Relaxed structures from a DFT study of these cases:
- W on Ga's site with added H near the interface of amorphous SiO2 on amorphous InGaZnO4
- W on Ga's site near the interface of amorphous SiO2 on amorphous InGaZnO4

They can include metastable forms and reference structures, such as a clean host or a free molecule. Learned potentials proposed many of the starting structures, and made any amorphous part.

A periodic cell (Ga19In20O150Si35WZn20, charge +2, net moment 1 μB), relaxed in HSE06:
245
Lattice="11 0 0 0 11 0 0 0 26.3236" pbc="T T T"
Si 9.317 10.082 0.087
O 4.749 10.324 0.09
O 7.63 9.986 0.245
O 9.806 0.552 0.326
O 6.756 1.917 0.378
Zn 8.893 2.146 0.447
O 1.618 7.511 0.508
O 4.697 3.751 0.57
Zn 0.478 5.859 0.555
Ga 6.279 0.188 0.718
O 2.195 2.506 0.745
O 2.106 10.431 0.811
In 5.439 5.803 0.889
O 9.572 6.071 1.001
O 6.699 7.452 1.095
O 10.045 9.086 1.166
In 8.656 7.643 1.849
Ga 0.985 8.797 1.86
O 9.161 3.234 2.043
Zn 3.05 3.9 1.959
In 1.903 1.021 2.19
O 1.122 4.775 2.158
O 6.052 10.906 2.502
O 4.358 5.458 2.666
Zn 4.612 9.491 2.682
Ga 10.767 3.639 2.787
O 2.753 8.539 2.835
O 0.042 7.542 3.058
O 0.761 10.314 3.133
Zn 7.933 2.453 3.222
O 6.111 2.917 3.317
O 3.501 0.028 3.356
O 0.511 2.068 3.355
O 3.21 2.63 3.486
O 8.209 8.652 3.61
Zn 3.726 7.073 3.715
Ga 5.577 4.592 3.809
Zn 0.876 5.963 3.829
Zn 7.429 10.387 3.836
O 7.035 5.706 3.852
In 5.029 1.303 4.024
O 8.575 0.941 4.224
O 5.179 8.335 4.232
Ga 2.251 9.904 4.157
O 10.413 4.552 4.424
In 10.649 0.691 4.68
In 10.008 8.235 4.715
Zn 6.887 7.516 4.789
O 2.465 6.218 4.928
Ga 2.573 2.261 5.183
In 8.492 5.031 5.183
O 6.21 0.038 5.284
O 1.733 0.642 5.452
O 4.816 4.693 5.494
O 8.636 7.018 5.742
O 2.708 9.11 5.709
O 10.592 9.89 5.694
O 7.369 3.375 5.877
Zn 5.068 9.462 5.943
O 4.259 1.958 5.957
O 0.256 7.069 6.065
In 7.848 1.323 6.342
O 1.871 3.638 6.268
Zn 10.879 3.675 6.253
Ga 3.163 5.045 6.261
O 10.047 1.921 6.351
Ga 1.964 7.604 6.465
Ga 5.663 3.663 6.813
O 6.241 8.08 6.88
O 9.5 4.899 7.165
In 2.017 10.551 7.292
O 3.219 6.525 7.394
O 8.183 10.578 7.41
Ga 10.089 6.718 7.461
Zn 10.025 9.884 7.536
O 4.268 10.268 7.58
Ga 4.504 1.092 7.708
O 6.099 2.03 7.733
O 3.932 3.998 7.919
O 6.475 5.023 7.915
Ga 7.53 8.912 7.896
Zn 5.272 6.776 7.976
O 1.568 8.642 8.104
O 9.228 8.165 8.219
O 2.715 1.344 8.257
Ga 8.123 4.189 8.271
Zn 10.29 1.694 8.36
Ga 2.343 3.118 8.439
O 0.277 0.022 8.451
O 8.426 2.388 8.588
O 0.515 3.28 8.744
O 0.466 6.183 8.736
In 2.305 7.109 9.397
O 4.38 7.743 9.487
Ga 6.741 1.863 9.559
O 6.844 9.268 9.58
O 4.979 0.88 9.7
Ga 10.906 4.743 9.684
In 4.762 9.757 9.736
Zn 4.747 4.22 9.804
O 9.036 4.947 9.774
Zn 0.761 9.671 9.954
O 3.025 3.124 10.282
O 6.518 3.598 10.375
O 2.68 10.138 10.47
O 3.516 5.677 10.577
In 2.988 1.142 10.763
O 6.405 6.474 10.759
In 8.177 9.973 10.949
O 10.174 10.431 10.865
O 7.397 0.894 10.987
O 1.324 8.043 11.106
W 7.833 5.483 11.199
Ga 4.709 6.958 11.323
O 0.605 4.909 11.383
O 9.643 2.439 11.638
Zn 2.492 4.38 11.657
O 9.017 6.841 11.785
O 4.721 8.776 11.933
Ga 10.535 0.881 11.972
O 1.3 1.448 12.129
In 7.613 2.472 12.319
In 0.211 6.844 12.434
O 3.77 0.377 12.557
In 2.693 9.198 12.608
Zn 10.638 3.72 12.692
O 7.935 4.502 12.665
O 7.568 9.404 12.837
O 5.599 2.459 12.997
O 4.573 6.349 13.095
Si 4.843 1.089 13.518
O 2.944 4.443 13.547
O 2.095 7.109 13.502
Zn 8.464 7.768 13.491
Ga 5.705 9.083 13.536
O 9.871 10.942 13.503
O 10.466 5.355 13.747
O 10.367 8.324 13.695
Si 3.229 6.051 13.924
O 1.31 10.182 13.91
O 5.952 10.984 13.891
Zn 7.906 10.976 14.137
In 1.768 1.372 14.217
O 10.893 2.485 14.201
Si 10.759 9.781 14.237
O 8.231 1.905 14.276
O 6.596 7.666 14.382
In 4.794 3.749 14.536
O 4.031 9.173 14.537
O 3.907 1.798 14.662
Si 9.548 2.41 15.111
O 6.26 4.988 15.073
Si 9.777 5.346 15.201
O 8.518 6.388 15.188
Si 6.865 6.415 15.399
O 3.526 5.862 15.541
O 9.217 3.902 15.626
O 10.285 9.885 15.794
Si 4.046 9.542 16.128
O 1.647 1.676 16.192
O 10.896 5.817 16.239
O 9.79 1.43 16.364
O 5.367 10.427 16.395
O 7.87 10.762 16.47
O 2.76 10.354 16.639
O 4.304 3.73 16.805
Si 9.493 10.907 16.77
O 6.571 6.919 16.909
Si 3.522 5.193 17.031
O 4.256 8.242 17.04
O 6.146 1.769 17.224
Si 6.469 0.167 17.26
Si 2.336 0.788 17.308
O 2.027 4.959 17.55
Si 0.5 5.52 17.683
Si 4.838 2.529 17.845
Si 5.318 7.331 17.839
O 3.654 1.469 17.992
O 4.425 5.991 18.097
O 9.862 10.628 18.297
O 0.51 6.965 18.394
O 1.315 0.547 18.53
O 10.597 4.462 18.494
O 6.515 10.638 18.777
Si 10.862 0.55 19.206
O 5.27 3.208 19.235
O 5.916 8.077 19.152
O 10.119 1.979 19.277
O 2.581 8.044 19.623
Si 10.367 3.488 19.76
Si 1.144 7.327 19.816
Si 5.926 9.566 19.845
O 4.376 9.871 20.2
O 3.134 3.968 20.479
Si 4.725 3.858 20.612
O 1.352 5.959 20.625
O 0.193 8.335 20.631
O 0.685 3.437 20.678
O 9.13 4.027 20.669
O 0.053 10.952 20.679
O 5.276 5.365 20.823
Si 3.345 8.808 20.831
Si 1.776 4.503 21.137
O 6.727 9.704 21.227
Si 0.625 9.666 21.456
O 4.082 7.66 21.72
O 2.232 9.63 21.668
O 5.101 2.958 21.891
Si 5.021 6.389 22.05
Si 8.87 3.934 22.261
O 6.477 6.933 22.426
O 7.628 2.968 22.564
O 1.912 4.637 22.733
Si 6.827 10.332 22.736
O 6.142 0.793 22.832
O 8.916 7.995 22.794
O 8.551 5.383 22.949
O 10.948 9.665 22.903
Si 6.174 2.39 22.953
O 10.237 3.457 22.972
O 8.422 10.559 22.991
Si 7.874 6.841 23.182
O 4.365 5.524 23.277
Si 9.458 9.4 23.412
O 6.187 9.372 23.845
Si 2.934 5.044 23.897
O 5.78 2.856 24.468
Si 10.616 3.498 24.544
O 2.404 6.354 24.706
O 0.76 2.401 24.848
O 3.006 3.708 24.827
O 7.621 6.893 24.793
O 9.566 9.324 25.01
O 2.989 0.928 25.138
O 2.873 9.098 25.066
O 10.924 4.981 25.161
O 9.161 3.234 25.252
Si 2.267 2.381 25.444
In 8.738 5.294 25.646
In 6.26 8.438 25.61
Si 2.804 7.584 25.684
Si 3.163 10.481 25.896
Si 5.971 3.219 26.035
O 6.891 4.561 26.249
O 4.359 7.283 26.151

A periodic cell (Ga20In20O150Si35Zn20), relaxed in r2SCAN:
245
Lattice="11 0 0 0 11 0 0 0 26.3236" pbc="T T T"
O 4.788 10.291 0.048
Si 9.316 10.073 0.139
O 7.628 9.965 0.232
O 9.774 0.548 0.435
O 6.749 1.891 0.359
O 1.569 7.488 0.52
Zn 8.855 2.148 0.626
O 4.681 3.733 0.559
Zn 0.469 5.797 0.623
Ga 6.292 0.173 0.748
O 2.203 2.519 0.763
O 2.141 10.454 0.821
In 5.424 5.776 0.907
O 9.557 6.026 1.006
O 6.66 7.443 1.151
O 10.017 9.037 1.199
In 8.639 7.568 1.921
Ga 0.931 8.717 1.926
Zn 3.006 3.898 2.017
In 1.91 1.011 2.219
O 9.052 3.233 2.2
O 1.077 4.74 2.219
O 6.053 10.817 2.509
O 4.317 5.407 2.669
Zn 4.624 9.402 2.723
O 2.72 8.469 2.841
Ga 10.7 3.616 2.874
O 10.974 7.471 3.098
O 0.748 10.26 3.144
O 6.016 2.857 3.167
O 0.461 2.02 3.345
O 3.515 10.949 3.353
Zn 7.872 2.502 3.512
O 3.152 2.558 3.481
Zn 3.68 7.001 3.74
O 8.177 8.584 3.669
Ga 5.578 4.527 3.786
O 7.038 5.645 3.888
Zn 7.414 10.32 3.879
In 5.033 1.24 4.029
Zn 0.801 5.909 3.954
O 5.152 8.231 4.247
Ga 2.248 9.856 4.171
O 8.571 0.845 4.264
O 10.38 4.521 4.508
In 10.653 0.627 4.692
In 9.97 8.181 4.8
O 2.446 6.143 4.948
Zn 6.855 7.433 4.853
Ga 2.56 2.229 5.207
O 6.165 10.925 5.286
O 1.762 0.579 5.439
In 8.425 4.958 5.364
O 4.8 4.605 5.456
O 7.308 3.174 5.583
O 2.689 9.022 5.705
O 8.591 6.975 5.827
O 10.614 9.837 5.756
O 4.262 1.921 5.955
Zn 5.045 9.355 5.957
O 0.229 6.978 6.088
O 1.873 3.592 6.298
Ga 3.187 4.993 6.293
In 7.929 1.252 6.398
O 10.108 1.858 6.358
Zn 10.871 3.651 6.363
Ga 1.937 7.532 6.505
Ga 5.658 3.526 6.748
O 6.224 7.987 6.909
O 9.461 4.778 7.252
In 2.038 10.489 7.294
O 3.221 6.476 7.408
Ga 10.066 6.593 7.525
O 8.173 10.477 7.461
O 6.16 1.882 7.633
Zn 10.04 9.827 7.613
O 4.247 10.172 7.563
Ga 4.542 0.987 7.686
O 6.545 4.929 7.719
O 3.999 3.97 7.919
Ga 7.543 8.789 7.926
Zn 5.351 6.622 8.055
O 1.568 8.582 8.124
O 2.769 1.314 8.28
O 9.264 8.099 8.26
Zn 10.355 1.669 8.408
O 0.321 10.992 8.449
O 8.48 2.248 8.511
Ga 2.412 3.111 8.481
Ga 7.943 4.068 8.654
O 0.49 6.092 8.723
O 0.569 3.241 8.784
In 2.325 7.022 9.426
Ga 6.842 1.512 9.476
O 4.429 7.623 9.497
O 5.073 0.717 9.635
O 6.898 9.105 9.637
Ga 10.813 4.686 9.692
O 8.987 5.075 9.796
In 4.815 9.617 9.77
Zn 4.887 4.258 9.901
Zn 0.829 9.639 9.938
O 6.621 3.312 10.042
O 3.14 3.12 10.296
O 2.758 10.088 10.459
In 3.052 1.111 10.699
O 3.45 5.637 10.654
O 6.273 5.961 10.687
O 10.284 10.395 10.866
O 7.547 0.728 11.002
In 8.348 9.679 11.001
O 1.353 8.063 11.068
Ga 8.015 5.855 11.242
O 9.753 2.494 11.345
O 0.507 4.999 11.372
Ga 4.803 6.791 11.377
Zn 2.331 4.311 11.62
O 8.981 7.379 11.693
Ga 10.589 0.961 11.846
O 1.371 1.523 12.025
In 7.685 2.677 11.979
O 4.768 8.618 11.992
In 0.149 6.99 12.366
O 3.892 0.374 12.469
O 8.252 4.584 12.517
Zn 10.254 3.974 12.596
In 2.732 9.227 12.614
O 5.656 2.537 12.745
O 7.571 9.501 12.937
O 4.527 5.987 13.161
O 9.932 0.104 13.429
Si 4.9 1.208 13.403
O 2.125 7.16 13.444
O 2.641 4.382 13.55
Zn 8.51 7.892 13.597
Ga 5.735 9.186 13.559
O 10.42 8.472 13.723
Zn 7.921 0.21 13.846
O 10.472 5.594 13.765
O 5.955 0.116 13.945
Si 3.061 5.951 13.917
O 1.377 10.33 13.852
In 1.784 1.73 14.095
O 8.214 2.091 14.085
O 10.838 2.697 14.057
In 4.937 3.973 14.179
Si 10.827 9.956 14.187
O 6.522 7.646 14.306
O 3.964 2.032 14.474
O 4.043 9.245 14.522
Si 9.5 2.566 14.978
O 6.324 5.015 15.183
Si 9.769 5.492 15.198
O 8.518 6.559 15.262
Si 6.848 6.496 15.407
O 3.393 5.855 15.531
O 9.181 4.042 15.563
O 10.351 10.072 15.748
O 1.681 1.843 16.101
Si 4.005 9.619 16.11
O 9.73 1.587 16.249
O 10.895 5.874 16.272
O 5.355 10.437 16.433
O 7.873 10.825 16.47
O 2.724 10.47 16.58
Si 9.484 0.058 16.686
O 4.316 3.769 16.793
O 6.489 7.063 16.886
Si 3.487 5.171 17.004
O 4.12 8.307 17.035
Si 6.481 0.206 17.246
Si 2.33 0.924 17.22
O 6.166 1.807 17.212
O 2.002 4.911 17.588
Si 0.507 5.547 17.7
Si 4.857 2.586 17.8
Si 5.21 7.403 17.81
O 3.665 1.524 17.95
O 4.359 6.037 18.062
O 9.86 10.77 18.223
O 1.29 0.741 18.447
O 0.586 7.004 18.395
O 10.55 4.558 18.55
O 6.516 10.686 18.784
O 5.808 8.133 19.144
Si 10.856 0.654 19.152
O 5.291 3.24 19.22
O 10.071 2.06 19.321
O 2.634 8.108 19.651
Si 10.333 3.566 19.804
Si 1.205 7.367 19.818
Si 5.913 9.617 19.84
O 4.385 9.968 20.273
O 3.125 3.931 20.465
Si 4.723 3.876 20.588
O 1.43 6.004 20.636
O 0.221 8.359 20.624
O 0.091 10.987 20.598
O 0.658 3.498 20.71
O 9.119 4.106 20.753
O 5.216 5.407 20.815
Si 3.37 8.874 20.877
Si 1.798 4.526 21.136
O 6.748 9.691 21.218
Si 0.624 9.716 21.425
O 2.227 9.678 21.695
O 4.11 7.723 21.77
O 5.118 2.99 21.878
Si 5.024 6.417 22.066
Si 8.869 3.941 22.343
O 6.514 6.9 22.413
O 7.626 2.965 22.609
O 1.934 4.646 22.733
Si 6.803 10.317 22.735
O 6.114 0.785 22.805
O 8.933 7.997 22.854
O 10.917 9.736 22.858
Si 6.157 2.384 22.954
O 10.225 3.425 23.046
O 8.392 10.564 23.026
O 8.559 5.376 23.095
Si 7.869 6.861 23.25
O 4.377 5.551 23.303
Si 9.46 9.431 23.44
O 6.162 9.335 23.826
Si 2.938 5.06 23.913
O 5.741 2.833 24.464
Si 10.624 3.438 24.622
O 2.381 6.371 24.7
O 3.007 3.72 24.834
O 0.79 2.348 24.86
O 7.587 6.93 24.851
O 9.637 9.385 25.032
O 3.045 0.941 25.148
O 2.855 9.096 25.083
O 10.955 4.931 25.207
O 9.188 3.165 25.362
Si 2.297 2.381 25.469
In 8.734 5.264 25.639
Si 2.769 7.582 25.711
In 6.205 8.46 25.657
Si 3.184 10.483 25.907
Si 5.957 3.195 26.035
O 6.88 4.543 26.219
O 4.322 7.273 26.184

A periodic cell (Ga19HIn20O150Si35WZn20, charge +2), relaxed in r2SCAN:
246
Lattice="11 0 0 0 11 0 0 0 26.3236" pbc="T T T"
O 6.872 4.55 0.022
Si 9.328 10.091 0.121
O 4.726 10.286 0.103
O 7.632 9.96 0.193
O 6.726 1.894 0.42
O 9.77 0.554 0.497
O 1.543 7.48 0.523
Zn 8.861 2.161 0.602
O 4.632 3.749 0.584
Zn 0.441 5.792 0.585
Ga 6.282 0.157 0.707
O 2.138 2.517 0.755
In 5.365 5.809 0.876
O 2.076 10.414 0.853
O 9.535 6.048 0.988
O 6.567 7.507 1.173
O 10.004 9.043 1.2
In 8.575 7.584 1.845
Ga 0.925 8.744 1.877
Zn 3.014 3.882 1.972
In 1.911 1.017 2.218
O 9.103 3.283 2.158
O 1.091 4.764 2.222
O 6.066 10.79 2.483
O 4.308 5.438 2.671
Zn 4.653 9.368 2.663
O 2.769 8.453 2.823
Ga 10.72 3.645 2.888
O 6.016 2.868 3.113
O 0.045 7.507 3.118
O 0.754 10.243 3.206
O 0.51 2.064 3.387
Zn 7.888 2.551 3.415
O 3.537 10.939 3.361
O 3.187 2.542 3.465
Ga 5.577 4.535 3.732
O 8.167 8.514 3.656
Zn 7.505 10.3 3.735
Zn 3.705 6.999 3.759
Zn 0.862 5.931 3.897
In 5.083 1.221 3.966
O 7.028 5.649 3.959
O 8.616 0.857 4.092
Ga 2.305 9.798 4.129
O 5.156 8.254 4.295
O 10.389 4.561 4.545
In 10.673 0.626 4.648
In 9.989 8.198 4.763
Zn 6.881 7.438 4.858
O 2.451 6.167 5.012
Ga 2.606 2.196 5.183
O 6.3 10.917 5.245
O 4.768 4.516 5.391
In 8.367 4.939 5.449
O 1.731 0.594 5.482
O 7.362 3.072 5.458
O 2.636 9.053 5.734
O 10.072 9.965 5.761
O 4.321 1.853 5.945
O 8.684 6.95 5.896
Zn 5.144 9.387 5.949
In 7.941 1.123 6.178
O 0.267 7.165 6.158
O 10.056 1.867 6.334
O 1.924 3.55 6.336
Zn 10.888 3.642 6.276
Ga 3.233 4.978 6.293
Ga 2.015 7.527 6.546
Ga 5.701 3.412 6.602
O 6.309 8.034 6.937
In 2.116 10.506 7.298
O 6.694 4.832 7.395
O 9.512 4.785 7.359
O 3.3 6.449 7.45
Ga 10.043 6.672 7.47
O 6.274 1.858 7.598
O 4.332 10.143 7.567
Ga 4.645 0.965 7.734
Zn 10.028 9.885 7.672
O 8.007 10.684 7.827
O 4.077 3.899 7.891
Zn 5.484 6.612 8.055
Ga 7.538 8.782 8.072
O 1.729 8.621 8.245
O 2.867 1.244 8.324
Zn 10.398 1.68 8.325
O 9.285 8.184 8.319
O 0.369 -0.001 8.428
Ga 2.456 3.027 8.383
Ga 7.997 4.037 8.499
O 8.562 2.282 8.669
O 0.503 6.166 8.726
O 0.641 3.206 8.771
Ga 7.2 0.937 9.124
In 2.412 6.976 9.443
O 7.003 6.484 9.466
O 5.265 0.671 9.618
Ga 10.979 4.684 9.631
O 4.5 7.59 9.614
Zn 4.859 4.046 9.78
O 6.903 9.178 9.755
In 4.805 9.61 9.79
O 9.149 4.892 9.986
Zn 0.959 9.604 9.967
O 6.766 3.948 10.073
O 3.182 3.064 10.235
O 3.61 5.548 10.639
O 2.867 10.127 10.701
O 10.36 10.323 10.826
O 7.768 0.665 10.861
In 3.073 1.137 10.869
W 7.785 5.813 10.91
O 1.469 7.986 11.146
In 8.42 9.652 11.071
O 0.655 4.979 11.336
O 9.747 2.559 11.417
Ga 4.745 6.784 11.484
Zn 2.493 4.248 11.599
O 8.715 7.201 11.581
In 7.694 2.603 11.664
H 6.315 6.582 11.734
Ga 10.55 0.928 11.777
O 1.253 1.622 11.921
O 4.714 8.573 12.116
O 5.715 2.526 12.315
O 7.527 4.741 12.435
In 0.395 6.833 12.504
Zn 10.633 3.83 12.578
In 2.716 9.055 12.774
O 3.588 1.066 12.946
O 7.609 9.421 12.964
O 4.543 5.665 13.179
O 9.864 0.066 13.335
Si 5.077 1.5 13.462
O 2.406 4.172 13.522
O 2.254 6.894 13.511
O 10.387 8.404 13.521
O 5.924 0.117 13.594
O 10.196 5.518 13.608
Ga 5.74 9.183 13.616
Zn 8.511 7.863 13.707
Zn 7.874 0.231 13.838
O 1.315 10.226 13.751
O 8.182 2.158 13.938
In 5.924 4.144 13.921
In 1.888 1.956 13.976
Si 3.113 5.591 14.011
O 10.854 2.677 14.101
Si 10.771 9.899 14.068
O 6.573 7.709 14.475
O 4.042 9.233 14.555
O 5.012 2.469 14.728
Si 9.45 2.549 14.914
Si 9.767 5.443 15.184
O 8.648 6.644 15.392
O 9.089 4.022 15.497
O 6.43 5.198 15.523
O 3.416 5.633 15.583
O 10.248 9.964 15.613
Si 6.976 6.665 15.664
O 2.124 1.952 15.94
O 9.7 1.512 16.12
O 0.048 5.675 16.114
Si 4.032 9.667 16.14
O 5.348 10.595 16.273
O 7.848 10.776 16.407
O 2.708 10.462 16.581
Si 9.461 10.987 16.601
O 4.389 3.713 17.088
Si 3.56 5.076 17.105
O 6.647 7.271 17.111
O 4.261 8.415 17.113
Si 6.481 0.175 17.249
Si 2.449 0.978 17.159
O 6.29 1.771 17.408
Si 0.548 5.49 17.646
O 2.049 4.886 17.67
Si 5.255 7.445 17.94
O 3.765 1.394 18.027
Si 4.944 2.503 17.98
O 4.411 6.078 18.056
O 9.904 10.756 18.118
O 1.219 0.968 18.201
O 0.555 6.983 18.272
O 10.524 4.542 18.468
O 6.466 10.49 18.711
Si 10.87 0.714 19.024
O 10.011 2.066 19.261
O 5.341 3.071 19.447
O 5.746 8.05 19.363
O 2.583 8.09 19.6
Si 1.135 7.369 19.722
Si 10.296 3.572 19.751
Si 5.861 9.59 19.913
O 4.327 9.952 20.308
O 0.217 0.018 20.426
O 3.103 3.999 20.426
O 0.14 8.387 20.488
O 0.629 3.499 20.649
O 1.314 6.012 20.569
Si 4.682 3.847 20.689
O 9.089 4.122 20.706
O 5.241 5.361 20.88
Si 3.307 8.827 20.859
Si 1.749 4.553 21.083
Si 0.574 9.724 21.311
O 6.713 9.784 21.262
O 2.15 9.6 21.682
O 4.027 7.669 21.756
O 4.931 3.019 22.052
Si 4.988 6.409 22.086
Si 8.806 3.969 22.292
O 7.519 3.04 22.548
O 6.453 6.958 22.456
O 1.898 4.676 22.684
O 10.798 9.823 22.704
Si 6.729 10.373 22.791
O 6.051 0.839 22.879
O 8.877 8.041 22.887
Si 6.088 2.436 23.009
O 10.15 3.424 23.008
O 8.524 5.407 23.061
O 8.305 10.605 23.137
O 4.339 5.566 23.342
Si 7.83 6.881 23.252
Si 9.421 9.483 23.428
O 6.04 9.383 23.847
Si 2.886 5.053 23.89
O 5.759 2.886 24.538
Si 10.556 3.421 24.58
O 2.309 6.348 24.704
O 0.719 2.332 24.843
O 2.939 3.706 24.816
O 7.551 6.923 24.866
O 9.721 9.448 25.012
O 2.797 9.095 25.088
O 2.974 0.922 25.178
O 10.892 4.906 25.197
O 9.111 3.152 25.317
Si 2.226 2.373 25.453
In 8.698 5.251 25.627
In 6.152 8.456 25.626
Si 2.719 7.57 25.685
Si 3.127 10.467 25.923
Si 5.943 3.209 26.107
O 4.279 7.273 26.144

A periodic cell (Ga19HIn20O150Si35WZn20, charge +2), relaxed in r2SCAN:
246
Lattice="11 0 0 0 11 0 0 0 26.3236" pbc="T T T"
O 6.896 4.538 0.007
Si 9.348 10.065 0.131
O 4.761 10.276 0.078
O 7.652 9.948 0.189
O 6.749 1.879 0.388
O 9.798 0.529 0.495
O 1.564 7.464 0.519
Zn 8.878 2.136 0.593
O 4.655 3.735 0.566
Zn 0.457 5.772 0.614
Ga 6.309 0.148 0.706
O 2.157 2.504 0.738
O 2.113 10.409 0.823
In 5.395 5.796 0.868
O 9.546 6.01 1.005
O 6.598 7.492 1.178
O 10.017 9.013 1.209
In 8.601 7.557 1.869
Ga 0.955 8.708 1.891
Zn 3.034 3.868 1.957
In 1.923 0.994 2.195
O 9.128 3.177 2.197
O 1.105 4.728 2.239
O 6.094 10.77 2.476
Zn 4.664 9.353 2.647
O 4.343 5.409 2.659
O 2.782 8.436 2.825
Ga 10.738 3.599 2.907
O 6.071 2.828 3.1
O 0.075 7.457 3.11
O 0.793 10.235 3.156
O 3.555 10.925 3.319
O 0.57 2.042 3.442
O 3.229 2.541 3.445
Zn 7.936 2.439 3.479
Ga 5.615 4.494 3.707
Zn 3.74 6.98 3.735
O 8.214 8.486 3.695
Zn 7.46 10.241 3.79
In 5.09 1.206 3.946
Zn 0.878 5.883 3.939
O 7.067 5.604 3.959
Ga 2.322 9.804 4.135
O 8.654 0.724 4.187
O 5.198 8.226 4.253
O 10.38 4.519 4.546
In 10.713 0.551 4.66
In 10.032 8.125 4.775
Zn 6.891 7.388 4.854
O 2.516 6.135 5.005
Ga 2.601 2.198 5.142
O 6.237 10.895 5.247
O 1.817 0.553 5.436
O 7.391 2.963 5.449
O 4.83 4.504 5.383
In 8.349 4.886 5.491
O 2.757 9.008 5.709
O 10.665 9.776 5.782
O 4.322 1.87 5.922
O 8.699 6.915 5.911
Zn 5.096 9.366 5.926
O 0.314 6.976 6.118
Zn 10.896 3.582 6.249
In 7.952 1.072 6.284
O 10.135 1.789 6.336
O 1.935 3.543 6.33
Ga 3.292 4.956 6.289
Ga 2.03 7.501 6.504
Ga 5.734 3.364 6.581
O 6.263 7.981 6.915
O 6.83 4.71 7.338
In 2.05 10.453 7.25
O 9.586 4.719 7.364
O 3.322 6.435 7.468
Ga 10.08 6.6 7.462
O 8.241 10.42 7.501
O 6.215 1.762 7.606
Zn 10.091 9.727 7.627
O 4.312 10.14 7.606
Ga 4.542 0.968 7.664
O 4.081 3.878 7.858
Ga 7.57 8.757 7.961
Zn 5.247 6.832 8.088
O 1.677 8.559 8.157
O 2.776 1.25 8.255
Zn 10.394 1.577 8.322
Ga 2.401 3.042 8.334
O 9.269 8.031 8.361
Ga 8.076 3.973 8.473
O 0.365 10.911 8.472
O 8.551 2.183 8.561
O 0.513 6.105 8.749
O 0.585 3.153 8.804
Ga 6.843 1.558 9.405
In 2.334 7.008 9.455
Ga 10.914 4.642 9.636
O 6.61 6.17 9.572
O 6.858 9.166 9.647
O 5.031 0.813 9.715
Zn 4.825 4.088 9.729
O 4.377 7.718 9.67
In 4.777 9.718 9.78
O 6.658 3.418 9.935
O 9.029 4.949 9.942
Zn 0.878 9.684 10.006
O 3.095 3.135 10.191
O 3.663 5.591 10.64
O 2.776 10.175 10.701
In 3.016 1.194 10.806
O 7.555 0.811 10.938
W 7.75 5.958 10.918
O 10.254 10.45 10.851
In 8.284 9.844 10.966
O 1.377 8.052 11.124
O 0.601 5.027 11.331
O 9.691 2.646 11.471
Ga 4.762 6.877 11.475
O 8.724 7.349 11.489
Zn 2.467 4.324 11.566
Ga 10.509 1.013 11.826
H 6.363 6.86 11.825
O 1.215 1.704 11.946
In 7.675 2.682 11.912
O 4.675 8.675 12.115
O 7.426 4.841 12.294
O 5.677 2.654 12.535
In 0.307 6.907 12.472
Zn 10.686 3.874 12.621
In 2.676 9.157 12.741
O 3.556 1.034 12.888
O 7.553 9.516 12.906
O 4.478 5.787 13.2
O 9.829 0.145 13.393
Si 4.978 1.505 13.524
O 2.369 4.26 13.499
O 2.159 6.995 13.516
O 10.351 8.478 13.547
O 10.142 5.577 13.601
Ga 5.705 9.251 13.606
O 5.901 0.186 13.681
Zn 8.473 7.988 13.671
O 1.283 10.309 13.758
Zn 7.856 0.255 13.925
In 1.879 1.952 13.988
O 8.161 2.203 14.041
Si 3.024 5.702 13.994
O 10.841 2.722 14.139
In 5.563 4.16 14.116
Si 10.746 9.969 14.096
O 6.574 7.779 14.45
O 4.01 9.287 14.552
O 4.693 2.416 14.811
Si 9.454 2.613 14.981
Si 9.75 5.52 15.19
O 8.639 6.724 15.396
O 9.102 4.093 15.541
O 6.478 5.236 15.47
O 3.399 5.668 15.562
Si 6.973 6.724 15.631
O 10.256 10.026 15.651
O 1.99 1.986 15.965
O 0.043 5.754 16.107
Si 4.005 9.706 16.139
O 9.698 1.576 16.187
O 5.342 10.598 16.298
O 7.843 10.83 16.394
Si 9.458 0.041 16.635
O 2.693 10.521 16.571
O 4.405 3.786 17.055
Si 3.533 5.126 17.099
O 6.597 7.305 17.074
O 4.205 8.441 17.102
Si 6.473 0.213 17.249
Si 2.404 1.022 17.167
O 6.263 1.812 17.362
Si 0.533 5.534 17.64
O 2.028 4.906 17.651
Si 5.221 7.491 17.925
O 3.731 1.473 17.998
Si 4.929 2.555 17.951
O 4.376 6.125 18.054
O 1.21 0.963 18.247
O 9.872 10.789 18.156
O 0.572 7.019 18.279
O 10.509 4.581 18.456
O 6.48 10.555 18.722
Si 10.851 0.738 19.062
O 10.005 2.102 19.272
O 5.745 8.102 19.33
O 5.347 3.113 19.412
O 2.605 8.127 19.604
Si 10.297 3.612 19.747
Si 1.161 7.399 19.728
Si 5.876 9.63 19.911
O 4.346 9.992 20.315
O 3.117 4.005 20.419
O 0.187 0.044 20.467
O 0.163 8.411 20.495
O 0.642 3.533 20.625
O 1.351 6.037 20.563
Si 4.699 3.869 20.675
O 9.104 4.165 20.712
O 5.243 5.388 20.86
Si 3.328 8.862 20.866
Si 1.768 4.572 21.077
Si 0.585 9.744 21.331
O 6.739 9.79 21.255
O 2.168 9.638 21.681
O 4.053 7.7 21.753
O 4.972 3.024 22.021
Si 5.001 6.426 22.079
Si 8.829 3.977 22.298
O 6.474 6.954 22.448
O 7.551 3.032 22.534
O 1.91 4.683 22.677
O 10.826 9.811 22.732
Si 6.757 10.371 22.791
O 6.077 0.837 22.867
O 8.894 8.034 22.882
Si 6.116 2.435 22.993
O 10.176 3.432 23.006
O 8.536 5.404 23.081
O 8.333 10.599 23.137
O 4.35 5.569 23.322
Si 7.843 6.882 23.259
Si 9.44 9.47 23.44
O 6.07 9.374 23.839
Si 2.903 5.05 23.884
O 5.78 2.894 24.515
Si 10.582 3.416 24.581
O 2.333 6.342 24.699
O 0.747 2.323 24.823
O 2.963 3.698 24.797
O 7.564 6.924 24.87
O 9.734 9.418 25.021
O 2.83 9.08 25.071
O 3.009 0.916 25.151
O 10.919 4.897 25.205
O 9.14 3.141 25.318
Si 2.253 2.361 25.436
In 8.722 5.246 25.624
In 6.173 8.457 25.634
Si 2.743 7.561 25.683
Si 3.159 10.459 25.9
Si 5.966 3.199 26.089
O 4.303 7.264 26.145
